Relaxed structures from a DFT study of the I2 stacking fault on (0001) in a random wurtzite Ga0.833Sc0.167N alloy

They can include metastable forms and reference structures, such as a clean host or a free molecule. Learned potentials proposed many of the starting structures, and made any amorphous part.

The alloy (Ga60N72Sc12), relaxed in r2SCAN:
144
Lattice="9.7244 -5.6144 0 0 11.2287 0 -1.6207 -0.9357 15.6591" pbc="T T T"
Ga 8.16 -2.827 0.308
Sc 3.222 0.009 0.301
Ga 6.528 0.018 0.306
Ga 8.093 2.799 0.318
Ga 4.886 2.87 0.32
Ga -0.01 5.611 0.308
Ga 3.21 5.606 0.305
Ga 6.506 5.599 0.305
Ga 1.56 8.376 0.305
Sc 4.874 8.373 0.294
Ga -0.021 11.197 0.335
Ga 1.632 2.839 0.35
N 8.186 -2.85 2.256
N -0.008 -0.035 2.318
N 6.541 0.039 2.276
N 1.651 2.821 2.34
N 8.101 2.818 2.284
N 4.888 2.921 2.278
N 0.008 5.62 2.277
N 3.226 5.632 2.271
N 6.483 5.637 2.275
N 1.595 8.388 2.274
N 4.802 -2.84 2.369
N 3.201 -0.055 2.368
Ga 8.103 -4.683 2.9
Ga 1.606 0.917 2.922
Ga 8.135 0.958 2.918
Ga 0.008 3.757 2.905
Ga 3.276 3.798 2.915
Ga 6.51 3.79 2.928
Ga 1.616 6.539 2.922
Ga 4.842 6.524 2.94
Ga 0 9.312 2.918
Ga 3.181 -1.919 2.958
Sc 6.518 -1.89 3.032
Sc 4.865 0.989 3.039
N 8.009 -4.622 4.846
N 3.2 -1.916 4.912
N 1.675 0.89 4.857
N 8.093 0.941 4.891
N -0.101 3.804 4.852
N 3.354 3.821 4.864
N 6.525 3.775 4.9
N 1.62 6.515 4.886
N 4.848 6.548 4.898
N 0.002 9.223 4.861
N 6.443 -1.863 5.138
N 4.862 0.96 5.161
Sc -0.032 -0.045 5.526
Sc 1.643 2.841 5.497
Ga 8.105 2.788 5.531
Ga -0.017 5.631 5.529
Ga 3.248 5.64 5.539
Ga 6.461 5.651 5.54
Ga 1.599 8.359 5.549
Ga 4.785 -2.845 5.563
Ga 8.115 -2.817 5.557
Ga 3.196 -0.07 5.564
Ga 6.534 0.03 5.626
Ga 4.906 2.916 5.584
N 4.703 -2.891 7.495
N 8.268 -2.9 7.488
N 3.082 -0.108 7.503
N 8.121 2.837 7.486
N 4.877 3.01 7.531
N 0.032 5.603 7.492
N 3.207 5.63 7.493
N 6.497 5.677 7.508
N 1.56 8.376 7.507
N -0.013 -0.027 7.614
N 6.618 0.059 7.566
N 1.658 2.786 7.583
Sc 6.496 -1.954 8.008
Sc 4.812 0.972 7.965
Ga 6.544 3.814 8.133
Ga 8.13 -4.696 8.203
Ga 3.154 -1.935 8.16
Ga 1.585 0.92 8.215
Ga 8.197 0.989 8.153
Ga 0.042 3.744 8.157
Ga 3.215 3.81 8.164
Ga 1.615 6.543 8.155
Ga 4.821 6.518 8.15
Ga 0.003 9.339 8.175
N 4.779 0.91 10.037
N 6.476 -2.006 10.087
N 3.233 -1.912 10.121
N 8.216 1.012 10.089
N -0.031 3.779 10.108
N 3.138 3.838 10.1
N 6.605 3.794 10.069
N 4.846 6.511 10.108
N 1.628 6.571 10.12
N 0.045 9.353 10.128
N 8.119 -4.676 10.177
N 1.615 0.954 10.194
Ga 4.861 -2.858 10.739
Ga 0.009 -0.034 10.75
Ga 3.248 -0.043 10.729
Sc 6.498 -0.026 10.684
Sc 4.848 2.849 10.71
Ga 1.582 2.875 10.738
Ga 6.48 5.612 10.736
Ga 8.111 -2.797 10.755
Ga 8.157 2.837 10.756
Ga 0.026 5.642 10.756
Ga 3.213 5.651 10.773
Ga 1.627 8.414 10.777
N 4.896 -2.847 12.707
N 8.117 -2.7 12.704
N 0.013 -0.115 12.694
N 3.363 -0.072 12.678
N 8.075 2.785 12.717
N 1.608 2.965 12.684
N 6.379 5.523 12.675
N -0.02 5.66 12.714
N 3.224 5.651 12.736
N 1.636 8.409 12.742
N 6.487 0.009 12.782
N 4.827 2.79 12.8
Sc 8.075 -4.695 13.316
Ga 3.294 -1.899 13.325
Sc 1.671 0.974 13.271
Ga 4.862 6.525 13.342
Ga 6.481 -1.854 13.362
Ga 4.885 0.923 13.388
Ga 8.088 0.936 13.373
Ga 6.456 3.704 13.376
Ga -0.009 3.816 13.361
Ga 3.236 3.797 13.373
Ga 1.591 6.548 13.352
Ga -0.022 9.29 13.353
N 6.502 -1.892 15.333
N 3.331 -1.839 15.284
N 8.061 0.912 15.34
N -0.022 3.749 15.339
N 6.481 3.721 15.347
N 3.239 3.793 15.336
N 1.516 6.501 15.3
N 4.98 6.491 15.299
N -0.095 9.28 15.309
N -1.565 0.908 15.407
N 4.858 0.951 15.354
N 1.638 1.054 15.364

The alloy (Ga60N72Sc12), relaxed in r2SCAN:
144
Lattice="9.7244 -5.6144 0 0 11.2287 0 0 1.8715 15.658" pbc="T T T"
Ga 8.117 -2.82 0.327
Sc 6.489 -0.051 0.298
Ga 3.186 -0.041 0.298
Ga 1.6 2.793 0.339
Sc 4.846 2.839 0.315
Ga 8.152 2.829 0.31
Ga 0.053 5.596 0.284
Ga 3.243 5.647 0.328
Ga 9.719 5.604 0.335
Ga 6.504 5.673 0.302
Ga 1.616 8.418 0.319
Ga 4.834 8.409 0.3
N 0.087 5.566 2.236
N 8.091 -2.784 2.291
N 3.216 -0.035 2.271
N 1.614 2.786 2.324
N 8.168 2.844 2.279
N 3.27 5.62 2.319
N 9.722 5.616 2.298
N 6.505 5.718 2.264
N 1.632 8.424 2.283
N 4.847 8.435 2.267
N 6.421 -0.034 2.374
N 4.83 2.763 2.382
Ga 6.456 -1.897 2.948
Ga 9.719 -1.875 2.9
Ga 1.622 0.896 2.913
Ga 3.23 3.727 2.929
Ga 1.63 6.557 2.897
Ga 4.895 6.599 2.906
Ga 8.126 6.592 2.926
Ga 3.239 9.346 2.922
Ga 0.035 9.374 2.928
Ga 4.802 0.892 2.956
Sc 8.144 0.912 3.026
Sc 6.496 3.796 3.051
N 9.626 -1.813 4.846
N 1.521 6.608 4.846
N 6.465 -1.873 4.903
N 1.622 0.804 4.859
N 4.82 0.893 4.911
N 3.297 3.702 4.862
N 9.714 3.745 4.899
N 4.974 6.625 4.857
N 8.143 6.58 4.899
N 3.242 9.322 4.886
N 8.064 0.945 5.135
N 6.485 3.767 5.174
Ga 8.079 -2.772 5.539
Ga 3.219 -0.062 5.546
Sc 1.588 2.766 5.523
Sc 3.264 5.65 5.504
Ga 1.605 8.434 5.528
Ga 4.868 8.444 5.539
Ga 0 11.209 5.53
Ga 6.405 -0.036 5.562
Ga 4.817 2.737 5.567
Ga 8.157 2.834 5.635
Ga 0.012 5.606 5.558
Ga 6.526 5.724 5.59
N 8.114 -2.746 7.506
N 6.323 -0.082 7.495
N 3.18 -0.046 7.502
N 4.701 2.698 7.505
N 0.166 5.523 7.489
N 6.498 5.817 7.539
N 1.653 8.407 7.49
N 4.828 8.435 7.493
N 0.014 11.256 7.485
N 1.607 2.78 7.61
N 8.24 2.863 7.577
N 3.28 5.59 7.588
Sc 8.117 0.849 8.012
Sc 6.431 3.777 7.967
Ga 6.44 -1.903 8.149
Ga 8.165 6.623 8.138
Ga 1.621 0.916 8.167
Ga 4.773 0.871 8.16
Ga 0.022 3.725 8.197
Ga 3.205 3.724 8.218
Ga 1.666 6.551 8.161
Ga 4.835 6.617 8.169
Ga 3.234 9.349 8.15
Ga 0.098 9.411 8.157
N 6.397 3.714 10.041
N 6.464 -1.904 10.107
N 8.097 0.797 10.09
N 1.661 0.929 10.115
N 4.85 0.894 10.121
N 1.6 6.586 10.113
N 4.757 6.646 10.103
N 8.228 6.608 10.079
N 0.123 9.435 10.096
N 3.248 9.377 10.111
N 0.007 3.745 10.167
N 3.233 3.753 10.199
Ga 8.093 -2.801 10.746
Ga 6.476 -0.046 10.746
Ga 1.614 2.767 10.733
Ga 4.869 2.758 10.736
Sc 8.126 2.781 10.671
Ga 0.016 5.621 10.746
Ga 3.21 5.672 10.747
Sc 6.47 5.657 10.703
Ga 3.238 -0.011 10.765
Ga 1.658 8.449 10.767
Ga 4.832 8.464 10.768
Ga 0.056 11.262 10.765
N 7.976 -2.875 12.692
N 3.233 -0.02 12.72
N 6.505 -0.019 12.719
N 1.591 2.678 12.667
N 4.989 2.725 12.694
N 9.7 5.599 12.731
N 0.038 5.717 12.688
N 3.249 5.74 12.699
N 1.628 8.463 12.731
N 4.841 8.469 12.724
N 8.136 2.814 12.765
N 6.454 5.608 12.789
Sc 9.681 -1.882 13.322
Ga 4.866 0.887 13.331
Ga 8.13 0.947 13.339
Sc 3.257 3.722 13.254
Ga 6.452 -1.867 13.359
Ga 1.605 0.877 13.366
Ga 6.532 3.736 13.358
Ga 8.076 6.526 13.374
Ga 1.639 6.611 13.359
Ga 4.863 6.621 13.364
Ga 0.007 9.359 13.372
Ga 3.233 9.367 13.376
N 6.486 -1.83 15.325
N 4.76 0.88 15.284
N 8.214 0.873 15.299
N 3.157 3.684 15.339
N 6.565 3.777 15.32
N 1.667 6.537 15.333
N 8.109 6.571 15.34
N 4.869 6.687 15.324
N 0.027 9.35 15.338
N 3.219 9.361 15.344
N 1.578 12.135 15.334
N 9.717 -1.893 15.416

The alloy (Ga60N72Sc12), relaxed in r2SCAN:
144
Lattice="9.7244 -5.6144 0 0 11.2287 0 1.6207 -0.9357 15.657" pbc="T T T"
Sc 8.103 -2.85 0.32
Ga 3.219 -0.03 0.327
Sc 6.457 0.013 0.289
Ga 1.681 2.796 0.31
Ga 8.125 2.864 0.309
Ga 0.042 5.64 0.301
Ga 3.231 5.614 0.317
Ga 6.457 5.601 0.3
Ga 9.747 5.598 0.319
Ga 1.611 8.416 0.322
Ga 4.8 8.377 0.298
Ga 4.874 2.841 0.352
N 9.724 -5.6 2.286
N 3.231 -0.036 2.312
N 9.783 0.04 2.272
N 1.712 2.769 2.26
N 4.898 2.818 2.339
N 8.127 2.912 2.269
N 3.251 5.62 2.282
N 6.472 5.63 2.268
N 1.617 8.429 2.286
N 4.835 8.388 2.269
N 8.042 -2.838 2.391
N 6.44 -0.054 2.359
Ga 1.621 0.933 2.899
Ga 4.847 0.914 2.918
Ga 3.256 3.756 2.908
Ga 6.522 3.796 2.914
Ga 9.749 3.783 2.93
Ga 4.861 6.539 2.92
Ga 8.086 6.522 2.946
Ga 1.652 6.571 2.921
Ga 3.241 9.312 2.917
Ga 6.419 -1.916 2.959
Sc 9.765 -1.889 3.034
Sc 8.105 0.984 3.039
N 1.528 0.992 4.847
N 6.441 -1.915 4.912
N 4.918 0.887 4.853
N 3.144 3.803 4.856
N 6.6 3.819 4.863
N 9.766 3.772 4.902
N 4.864 6.514 4.884
N 8.091 6.546 4.903
N 1.61 6.553 4.893
N 3.243 9.222 4.86
N 9.687 -1.863 5.141
N 8.105 0.958 5.163
Ga 9.704 -5.579 5.542
Sc 3.211 -0.045 5.525
Sc 4.888 2.838 5.494
Ga 3.226 5.63 5.529
Ga 6.491 5.638 5.54
Ga 1.622 8.401 5.532
Ga 4.841 8.358 5.547
Ga 8.027 -2.845 5.562
Ga 6.439 -0.071 5.563
Ga 9.777 0.029 5.632
Ga 1.635 2.797 5.561
Ga 8.15 2.914 5.588
N 9.737 -5.551 7.511
N 7.944 -2.891 7.495
N 6.324 -0.11 7.5
N 1.785 2.715 7.493
N 8.12 3.008 7.538
N 3.272 5.602 7.491
N 6.449 5.628 7.493
N 4.801 8.375 7.503
N 1.636 8.45 7.487
N 3.228 -0.027 7.612
N 9.86 0.058 7.574
N 4.898 2.783 7.578
Sc 9.736 -1.956 8.012
Sc 8.052 0.969 7.967
Ga 9.787 3.816 8.138
Ga 6.395 -1.936 8.16
Ga 1.646 0.917 8.205
Ga 4.829 0.918 8.211
Ga 3.287 3.744 8.158
Ga 6.453 3.807 8.162
Ga 4.855 6.541 8.15
Ga 8.06 6.518 8.152
Ga 1.716 6.605 8.158
Ga 3.243 9.337 8.169
N 8.016 0.908 10.039
N 9.711 -2.007 10.092
N 3.286 -1.878 10.116
N 6.471 -1.913 10.122
N 3.218 3.78 10.109
N 6.372 3.831 10.096
N 9.85 3.803 10.079
N 8.079 6.513 10.112
N 1.738 6.632 10.097
N 4.866 6.568 10.11
N 1.636 0.937 10.181
N 4.863 0.948 10.186
Ga 9.713 -5.607 10.744
Ga 8.094 -2.856 10.749
Ga 3.259 -0.039 10.735
Ga 6.491 -0.049 10.74
Sc 9.741 -0.02 10.676
Ga 1.632 2.822 10.743
Ga 4.825 2.859 10.745
Sc 8.089 2.852 10.697
Ga 3.272 5.644 10.764
Ga 6.443 5.643 10.765
Ga 4.862 8.407 10.766
Ga 1.68 8.46 10.767
N 8.123 -2.836 12.726
N 3.274 -0.126 12.671
N 6.62 -0.087 12.697
N 1.641 2.925 12.686
N 4.85 2.925 12.696
N 6.439 5.629 12.72
N 9.602 5.556 12.691
N 3.232 5.662 12.727
N 1.606 8.426 12.734
N 4.862 8.391 12.721
N 9.737 0.038 12.771
N 8.073 2.814 12.781
Ga 6.488 -1.928 13.338
Ga 9.739 -1.834 13.332
Sc 1.616 0.921 13.269
Sc 4.922 0.928 13.303
Ga 8.046 6.528 13.342
Ga 8.136 0.958 13.376
Ga 9.698 3.732 13.369
Ga 3.243 3.811 13.355
Ga 6.469 3.78 13.377
Ga 4.843 6.549 13.372
Ga 1.619 6.569 13.373
Ga 3.247 9.303 13.369
N 6.387 -1.949 15.297
N 9.809 -1.84 15.292
N 1.727 0.885 15.349
N 8.113 1.056 15.343
N 3.262 3.74 15.326
N 6.456 3.749 15.349
N 9.732 3.784 15.331
N 4.814 6.526 15.336
N 7.998 6.496 15.293
N 1.625 6.576 15.339
N 3.236 9.332 15.341
N 4.92 0.912 15.401

The alloy (Ga60N72Sc12), relaxed in r2SCAN:
144
Lattice="9.7244 -5.6144 0 0 11.2287 0 0 -1.8715 15.6542" pbc="T T T"
Sc 6.492 -1.919 0.253
Ga 1.575 0.946 0.321
Sc 4.825 0.965 0.262
Ga 8.18 0.976 0.308
Ga 0.04 3.776 0.304
Ga 3.214 3.769 0.309
Ga 6.511 3.753 0.292
Ga 4.845 6.503 0.314
Ga 8.095 6.491 0.316
Ga 1.636 6.555 0.309
Ga 3.201 9.328 0.296
Ga 0.014 9.357 0.312
N 8.081 -4.781 2.262
N 3.224 -1.884 2.264
N 6.431 -1.902 2.346
N 1.599 0.935 2.294
N 4.795 0.987 2.339
N 8.185 0.984 2.28
N 6.496 3.733 2.264
N 0.066 3.803 2.258
N 3.249 3.759 2.283
N 4.852 6.528 2.284
N 1.654 6.55 2.27
N 0.026 9.354 2.282
Ga 9.711 -5.636 2.901
Ga 4.817 -2.838 2.923
Ga 3.215 -0.014 2.9
Ga 1.632 2.825 2.894
Ga 8.132 2.836 2.914
Ga 4.87 2.851 2.913
Ga 0.048 5.643 2.912
Ga 3.241 5.61 2.922
Ga 6.465 5.582 2.912
Ga 1.626 8.395 2.903
Sc 8.135 -2.846 3.011
Sc 6.48 0.039 3.053
N 3.286 -0.061 4.847
N 9.643 -5.568 4.852
N 4.824 -2.845 4.887
N 9.714 0 4.889
N 8.133 2.84 4.893
N 1.545 2.851 4.851
N 4.958 2.887 4.868
N 3.237 5.588 4.886
N 6.466 5.628 4.88
N 1.618 8.303 4.853
N 8.071 -2.804 5.129
N 6.478 0.023 5.187
Sc 3.269 1.886 5.534
Ga 9.721 1.853 5.522
Ga 1.607 4.687 5.525
Ga 4.869 4.711 5.532
Ga 8.076 4.721 5.532
Ga 3.219 7.432 5.538
Ga 6.405 -3.772 5.564
Sc 1.589 -0.982 5.562
Ga 4.811 -1.009 5.571
Ga 8.156 -0.913 5.631
Ga 0.019 1.859 5.554
Ga 6.519 1.983 5.588
N 6.322 -3.822 7.495
N 4.698 -1.047 7.509
N 0.167 1.78 7.487
N 6.498 2.074 7.537
N 1.655 4.665 7.488
N 4.831 4.696 7.489
N 8.113 4.744 7.504
N 3.184 7.445 7.5
N 0.017 7.516 7.479
N 1.609 -0.96 7.64
N 8.242 -0.883 7.575
N 3.279 1.843 7.608
Sc 8.118 -2.895 8.015
Sc 6.432 0.033 7.959
Ga 8.166 2.881 8.132
Ga 3.237 5.609 8.145
Ga 0.099 5.67 8.149
Ga 4.776 -2.871 8.172
Ga 0.019 -0.014 8.204
Ga 3.21 -0.022 8.239
Ga 1.662 2.811 8.162
Ga 4.839 2.878 8.166
Ga 6.44 5.586 8.153
Ga 1.623 8.398 8.173
N 6.393 -0.031 10.039
N 8.091 -2.946 10.097
N 4.857 -2.848 10.139
N 1.591 2.848 10.11
N 4.759 2.9 10.097
N 8.231 2.862 10.07
N 3.252 5.635 10.106
N 6.463 5.58 10.114
N 0.123 5.697 10.086
N 1.666 8.416 10.119
N 0.007 0.007 10.172
N 3.237 0.011 10.217
Ga 1.613 -0.974 10.737
Sc 8.127 -0.956 10.666
Ga 3.205 1.939 10.737
Sc 6.472 1.913 10.701
Ga 8.097 4.679 10.739
Ga 6.482 -3.795 10.768
Ga 4.874 -0.981 10.757
Ga 0.01 1.883 10.754
Ga 1.657 4.713 10.759
Ga 4.83 4.711 10.767
Ga 0.061 7.52 10.76
Ga 3.242 7.473 10.768
N 1.59 -1.056 12.671
N 4.987 -1.01 12.728
N 9.715 1.863 12.722
N 0.027 1.987 12.698
N 3.23 2.019 12.679
N 7.988 4.593 12.678
N 1.629 4.736 12.717
N 4.833 4.692 12.723
N 3.24 7.462 12.722
N 6.517 -3.784 12.76
N 8.141 -0.907 12.756
N 6.457 1.858 12.786
Sc 3.242 0.019 13.238
Sc 9.673 -5.617 13.319
Ga 4.868 -2.86 13.33
Ga 6.45 5.554 13.35
Ga 8.134 -2.757 13.353
Ga 6.544 -0.003 13.375
Ga 4.856 2.838 13.373
Ga 8.087 2.77 13.364
Ga 1.627 2.891 13.351
Ga 0.019 5.631 13.37
Ga 3.241 5.617 13.372
Ga 1.617 8.374 13.365
N 4.77 -2.867 15.27
N 8.197 -2.741 15.311
N 6.587 0.037 15.328
N 3.11 0.073 15.31
N 1.635 2.844 15.313
N 4.853 2.777 15.339
N 8.135 2.784 15.322
N 6.473 5.459 15.297
N 0.059 5.643 15.33
N 3.246 5.594 15.333
N 1.606 8.429 15.332
N 9.679 -5.603 15.406

The alloy (Ga60N72Sc12), relaxed in r2SCAN:
144
Lattice="9.7244 -5.6144 0 0 11.2287 0 1.6207 0.9357 15.6583" pbc="T T T"
Sc 6.508 -1.922 0.256
Ga 9.75 -1.874 0.295
Ga 1.592 0.936 0.319
Sc 4.841 0.952 0.265
Ga 8.15 0.965 0.301
Ga 3.206 3.772 0.309
Ga 6.485 3.774 0.282
Ga 9.746 3.754 0.32
Ga 4.847 6.513 0.308
Ga 8.114 6.505 0.324
Ga 1.635 6.571 0.304
Ga 3.213 9.326 0.298
N 6.397 3.806 2.244
N 9.715 -1.962 2.251
N 1.643 0.921 2.292
N 4.843 0.924 2.347
N 8.038 0.911 2.276
N 3.215 3.757 2.284
N 9.792 3.786 2.285
N 8.112 6.53 2.285
N 1.676 6.604 2.255
N 4.863 6.56 2.279
N 3.266 9.35 2.265
N 6.48 -1.896 2.351
Ga 8.102 -2.843 2.928
Ga 3.243 -0.035 2.923
Ga 6.447 -0.028 2.943
Ga 1.611 2.785 2.894
Ga 4.837 2.813 2.893
Ga 3.244 5.637 2.898
Ga 6.48 5.648 2.899
Ga 9.751 5.637 2.928
Ga 1.659 8.445 2.912
Ga 4.859 8.412 2.932
Sc 9.735 -0.029 2.987
Sc 8.072 2.848 3.004
N 1.548 2.849 4.848
N 4.923 2.773 4.841
N 8.102 -2.802 4.892
N 3.238 -0.124 4.87
N 6.462 -0.031 4.904
N 9.757 5.643 4.902
N 3.16 5.663 4.852
N 6.579 5.682 4.856
N 1.61 8.421 4.888
N 4.855 8.388 4.895
N 9.688 0.003 5.109
N 8.099 2.828 5.144
Ga 9.71 -3.708 5.539
Ga 4.849 -0.991 5.539
Ga 1.634 4.667 5.545
Sc 4.886 4.707 5.54
Ga 3.222 7.495 5.53
Ga 6.495 7.511 5.526
Ga 1.618 10.27 5.531
Ga 8.035 -0.969 5.569
Sc 3.227 1.83 5.555
Ga 6.439 1.809 5.568
Ga 9.77 1.895 5.616
Ga 8.14 4.78 5.578
N 9.738 -3.682 7.509
N 4.81 -0.977 7.502
N 7.95 -1.016 7.499
N 6.323 1.765 7.507
N 1.785 4.587 7.482
N 8.118 4.876 7.53
N 3.273 7.472 7.492
N 6.454 7.5 7.486
N 1.638 10.32 7.486
N 3.233 1.847 7.635
N 9.858 1.927 7.562
N 4.899 4.653 7.614
Sc 9.741 -0.084 8.018
Sc 8.054 2.841 7.972
Ga 9.786 5.683 8.132
Ga 4.859 8.414 8.144
Ga 8.064 -2.839 8.151
Ga 6.401 -0.062 8.168
Ga 3.245 -0.024 8.171
Ga 1.643 2.793 8.202
Ga 4.833 2.788 8.238
Ga 3.28 5.619 8.163
Ga 6.462 5.683 8.168
Ga 1.715 8.474 8.152
N 8.016 2.778 10.048
N 8.085 -2.842 10.112
N 9.713 -0.136 10.099
N 3.286 -0.007 10.118
N 6.479 -0.039 10.136
N 3.211 5.655 10.112
N 6.381 5.706 10.1
N 9.85 5.666 10.072
N 4.871 8.441 10.107
N 1.741 8.502 10.09
N 1.63 2.814 10.173
N 4.859 2.819 10.215
Ga 9.717 -3.744 10.737
Ga 3.238 1.832 10.737
Sc 9.748 1.852 10.677
Ga 4.824 4.746 10.739
Sc 8.093 4.722 10.71
Ga 8.103 -0.989 10.764
Ga 4.864 -0.949 10.765
Ga 6.493 1.826 10.758
Ga 1.632 4.691 10.754
Ga 3.275 7.52 10.763
Ga 6.451 7.519 10.765
Ga 1.68 10.327 10.765
N 9.607 -3.831 12.676
N 4.863 -0.958 12.718
N 3.222 1.749 12.67
N 6.607 1.796 12.727
N 1.647 4.796 12.697
N 4.843 4.826 12.683
N 3.244 7.545 12.726
N 6.455 7.504 12.72
N 1.61 10.287 12.731
N 8.139 -0.978 12.754
N 9.759 1.903 12.764
N 8.076 4.673 12.793
Sc 4.868 2.826 13.25
Ga 6.493 -0.055 13.33
Ga 9.754 0.047 13.347
Sc 1.574 2.8 13.302
Ga 8.074 -2.867 13.351
Ga 3.243 -0.048 13.365
Ga 8.159 2.81 13.373
Ga 9.707 5.583 13.378
Ga 3.241 5.699 13.361
Ga 6.469 5.652 13.368
Ga 1.633 8.441 13.383
Ga 4.863 8.427 13.368
N 6.405 -0.069 15.271
N 3.24 0.001 15.329
N 9.822 0.059 15.299
N 4.748 2.877 15.325
N 8.199 2.86 15.322
N 6.454 5.599 15.328
N 9.752 5.6 15.344
N 3.238 5.65 15.333
N 8.105 8.266 15.301
N 4.869 8.405 15.324
N 1.595 2.796 15.38
N 1.659 8.452 15.351

The alloy (Ga60N72Sc12), relaxed in r2SCAN:
144
Lattice="9.7244 -5.6144 0 0 11.2287 0 -1.6207 0.9357 15.655" pbc="T T T"
Sc 6.503 -1.933 0.222
Ga 1.58 0.939 0.313
Sc 4.827 0.952 0.285
Ga 8.175 0.981 0.289
Ga 0.025 3.77 0.313
Ga 3.197 3.78 0.3
Ga 6.515 3.768 0.303
Ga 4.854 6.505 0.307
Ga 8.11 6.507 0.332
Ga 1.627 6.563 0.313
Ga 3.204 9.327 0.307
Ga 0.016 9.357 0.307
N 8.17 0.99 2.248
N 8.122 -4.688 2.298
N 6.472 -1.957 2.3
N 1.601 0.919 2.279
N -0.016 3.758 2.286
N 3.157 3.807 2.257
N 6.55 3.79 2.276
N 4.871 6.537 2.271
N 1.628 6.566 2.282
N 3.231 9.337 2.281
N 0.029 9.356 2.268
N 4.801 0.918 2.372
Ga 8.103 -2.825 2.909
Ga 3.192 -0.032 2.934
Ga 1.6 2.799 2.875
Ga 8.143 2.834 2.902
Ga 0.01 5.639 2.895
Ga 6.506 5.64 2.925
Ga 3.242 5.652 2.899
Ga 1.619 8.417 2.92
Ga 4.847 8.393 2.917
Ga 0.004 11.198 2.909
Sc 6.51 -0.024 3.029
Sc 4.836 2.865 3.038
N 1.684 2.754 4.825
N 8.039 -2.77 4.862
N 3.204 -0.046 4.896
N 8.092 2.806 4.883
N 6.512 5.644 4.899
N -0.078 5.659 4.852
N 3.338 5.68 4.857
N 1.618 8.389 4.884
N 4.845 8.427 4.884
N 0 11.105 4.858
N 6.451 0 5.147
N 4.858 2.831 5.174
Ga 6.462 -3.703 5.534
Sc 1.647 4.693 5.532
Ga 8.101 4.658 5.523
Ga -0.017 7.493 5.524
Ga 3.248 7.508 5.529
Ga 1.6 10.232 5.542
Ga 4.785 -0.972 5.569
Ga 8.125 -0.953 5.558
Sc -0.01 1.823 5.559
Ga 3.197 1.796 5.566
Ga 6.532 1.897 5.63
Ga 4.898 4.786 5.589
N 6.493 -3.679 7.505
N 4.7 -1.019 7.499
N 8.272 -1.028 7.491
N 3.077 1.76 7.505
N 8.121 4.708 7.48
N 4.876 4.88 7.537
N 0.033 7.472 7.487
N 3.21 7.498 7.487
N 1.563 10.25 7.503
N -0.008 1.846 7.637
N 6.619 1.929 7.574
N 1.659 4.649 7.607
Sc 6.497 -0.087 8.009
Sc 4.809 2.841 7.965
Ga 6.545 5.686 8.13
Ga 1.617 8.413 8.144
Ga 8.126 -2.824 8.202
Ga 3.155 -0.064 8.171
Ga 1.591 2.785 8.24
Ga 8.201 2.862 8.15
Ga 0.042 5.617 8.163
Ga 3.218 5.682 8.169
Ga 4.819 8.39 8.152
Ga 0.003 11.205 8.173
N 4.771 2.778 10.043
N 6.469 -0.138 10.094
N 0.046 -0.006 10.119
N 3.236 -0.04 10.139
N 8.227 2.889 10.087
N -0.028 5.654 10.111
N 3.138 5.705 10.1
N 6.609 5.667 10.068
N 1.632 8.441 10.105
N 4.842 8.385 10.114
N 8.113 -2.802 10.17
N 1.617 2.819 10.217
Ga 8.113 -0.924 10.748
Ga -0.005 1.833 10.739
Sc 6.505 1.851 10.666
Ga 1.583 4.745 10.742
Sc 4.852 4.721 10.707
Ga 6.478 7.485 10.735
Ga 4.861 -0.989 10.766
Ga 3.252 1.826 10.759
Ga 8.164 4.714 10.76
Ga 0.037 7.52 10.759
Ga 3.208 7.517 10.768
Ga 1.621 10.278 10.767
N 8.128 -0.819 12.691
N -0.026 1.752 12.673
N 3.366 1.797 12.728
N 8.093 4.674 12.722
N 1.605 4.826 12.687
N 6.371 7.4 12.672
N 0.008 7.544 12.717
N 3.211 7.499 12.724
N 1.62 10.268 12.721
N 4.896 -0.978 12.76
N 6.516 1.905 12.757
N 4.838 4.67 12.792
Sc 1.625 2.825 13.249
Sc 8.055 -2.808 13.314
Ga 3.246 -0.053 13.331
Ga 6.514 0.052 13.346
Ga 4.834 8.356 13.343
Ga 4.918 2.809 13.38
Ga 8.122 2.827 13.364
Ga 3.234 5.645 13.377
Ga 6.468 5.584 13.371
Ga -0.003 5.701 13.352
Ga 1.62 8.424 13.376
Ga -0.001 11.18 13.364
N 3.15 -0.063 15.272
N 6.58 0.07 15.301
N 1.499 2.878 15.323
N 4.955 2.854 15.335
N 3.229 5.585 15.342
N 6.52 5.606 15.332
N -0.007 5.657 15.316
N 4.864 8.251 15.287
N 1.625 8.4 15.339
N -1.564 8.455 15.321
N -0.008 11.231 15.329
N 8.068 -2.794 15.4
